Relaxed surfaces of YPO4 (I41/amd)

Miller indices refer to the conventional cell with roughly a = 6.9 Å, c = 6.0 Å. A slab's termination, or an adsorbate's site, needn't be the most stable one. Unless it was free, the lattice is the bulk crystal's, which may come from another functional.

A (310) slab (40 O, 10 P and 10 Y atoms), relaxed in r2SCAN+rVV10:
60
Lattice="6.0202 0 0 -3.0101 10.8726 0 0 0 27.3722" pbc="T T F"
O 2.609 10.102 7.665
O 1.763 0.518 8.316
P -2.322 10.375 8.702
O 3.17 6.685 8.754
Y 0.686 10.299 8.875
O -1.409 9.145 9.085
O 1.152 8.172 9.427
O 2.776 3.394 9.837
P 2.169 7.05 9.821
Y -0.927 7.088 9.929
O 2.803 10.792 9.934
O 1.17 5.917 10.18
O -1.241 4.897 10.485
O 3.202 0.141 10.928
P 3.787 3.775 10.895
Y 0.846 3.821 10.999
O 3.056 7.455 11.044
O 4.795 2.645 11.254
O 1.306 1.692 11.711
Y 5.271 0.549 12.044
O -0.272 7.779 12.004
P 2.251 0.538 12.077
O 2.904 4.204 12.11
O -1.723 10.269 12.458
O 1.653 9.299 12.768
O 0.259 4.516 13.075
P 0.7 8.151 13.148
O 3.227 0.922 13.202
Y 3.693 8.159 13.154
O 1.658 7.005 13.529
O -1.658 6.043 13.843
O -0.217 1.252 14.17
P -0.7 4.896 14.225
Y 2.327 4.888 14.218
O -0.259 8.531 14.297
O 4.368 3.749 14.604
O 1.723 2.778 14.915
P 0.759 1.637 15.295
Y 3.759 1.626 15.328
O 3.116 8.843 15.262
O 0.272 5.268 15.368
O 1.704 0.483 15.661
O 1.225 10.402 16.118
O 2.964 5.592 16.328
O -0.191 2.033 16.444
Y -0.846 9.226 16.373
P 2.234 9.272 16.478
O 1.241 8.151 16.887
O -1.17 7.13 17.192
O 3.218 2.255 17.438
Y 0.927 5.959 17.444
O 3.244 9.653 17.535
P 3.852 5.997 17.551
O -1.152 4.875 17.945
O 1.409 3.902 18.288
Y -0.686 2.748 18.497
O 2.85 6.362 18.618
P 2.322 2.672 18.67
O 1.247 1.656 19.056
O 3.411 2.945 19.708

A (110) slab (24 O, 6 P and 6 Y atoms), relaxed in r2SCAN+rVV10:
36
Lattice="5.7187 0 0 -2.5499 5.1187 0 0 0 29.1604" pbc="T T F"
O 3.894 0.746 7.601
O 0.55 1.813 7.601
P -0.637 1.28 8.404
Y 0.947 3.839 8.58
O 5.399 0.015 9.296
O -0.956 2.544 9.296
O 2.464 0.012 10.099
O 1.98 2.548 10.099
P 2.222 1.28 10.945
Y -1.912 3.839 10.919
O 0.995 0.905 11.792
O 3.448 1.655 11.792
O -0.281 3.468 12.507
O 2.174 4.21 12.507
Y -0.637 1.28 13.367
P 0.947 3.839 13.36
O 1.17 2.576 14.214
O 0.724 5.102 14.214
O 4.029 2.576 14.947
O -2.135 5.102 14.947
Y 2.222 1.28 15.794
P -1.912 3.839 15.8
O 2.579 3.468 16.654
O -0.685 4.21 16.654
O 3.855 0.905 17.369
O 0.589 1.655 17.369
P -0.637 1.28 18.215
Y 0.947 3.839 18.242
O 5.324 0.012 19.061
O -0.88 2.548 19.061
O 2.54 0.015 19.864
O 1.904 2.544 19.864
Y -1.912 3.839 20.581
P 2.222 1.28 20.757
O 1.035 0.746 21.559
O 3.409 1.813 21.559

A (100) slab (40 O, 10 P and 10 Y atoms), relaxed in r2SCAN+rVV10 with the first 16 atoms held:
60
Lattice="6.0202 0 0 0 6.8765 0 0 0 31.4634" pbc="T T F"
O 2.803 1.719 13.499
O 3.217 5.157 13.499
O 0.207 1.719 14.526
O 5.814 5.157 14.526
O 4.309 0.514 15.732
Y 2.258 1.719 15.732
P 5.268 1.719 15.732
O 4.309 2.924 15.732
O 1.712 3.952 15.732
P 0.753 5.157 15.732
Y 3.763 5.157 15.732
O 1.712 6.363 15.732
O 0.207 1.719 16.937
O 5.814 5.157 16.937
O 2.803 1.719 17.965
O 3.217 5.157 17.965
O 0.24 1.719 7.665
O 5.781 5.157 7.665
O 4.243 0.531 8.769
P 5.248 1.719 8.786
O 4.243 2.907 8.769
O 1.777 3.969 8.769
P 0.772 5.157 8.786
O 1.777 6.346 8.769
Y 2.165 1.719 8.901
Y 3.855 5.157 8.901
O 0.117 1.719 10.075
O 5.903 5.157 10.075
O 2.784 1.719 11.088
O 3.236 5.157 11.088
O 4.71 0.512 12.29
Y 0.734 1.719 12.29
P 3.754 1.719 12.291
O 4.71 2.927 12.29
O 1.31 3.95 12.29
P 2.267 5.157 12.291
Y 5.286 5.157 12.29
O 1.31 6.365 12.29
O 4.71 0.512 19.173
Y 0.734 1.719 19.174
P 3.754 1.719 19.173
O 4.71 2.927 19.173
O 1.31 3.95 19.173
P 2.267 5.157 19.173
Y 5.286 5.157 19.174
O 1.31 6.365 19.173
O 2.784 1.719 20.376
O 3.236 5.157 20.376
O 0.117 1.719 21.388
O 5.903 5.157 21.388
Y 2.165 1.719 22.562
Y 3.855 5.157 22.562
O 4.243 0.531 22.694
P 5.248 1.719 22.678
O 4.243 2.907 22.694
O 1.777 3.969 22.694
P 0.772 5.157 22.678
O 1.777 6.346 22.694
O 0.24 1.719 23.798
O 5.781 5.157 23.798
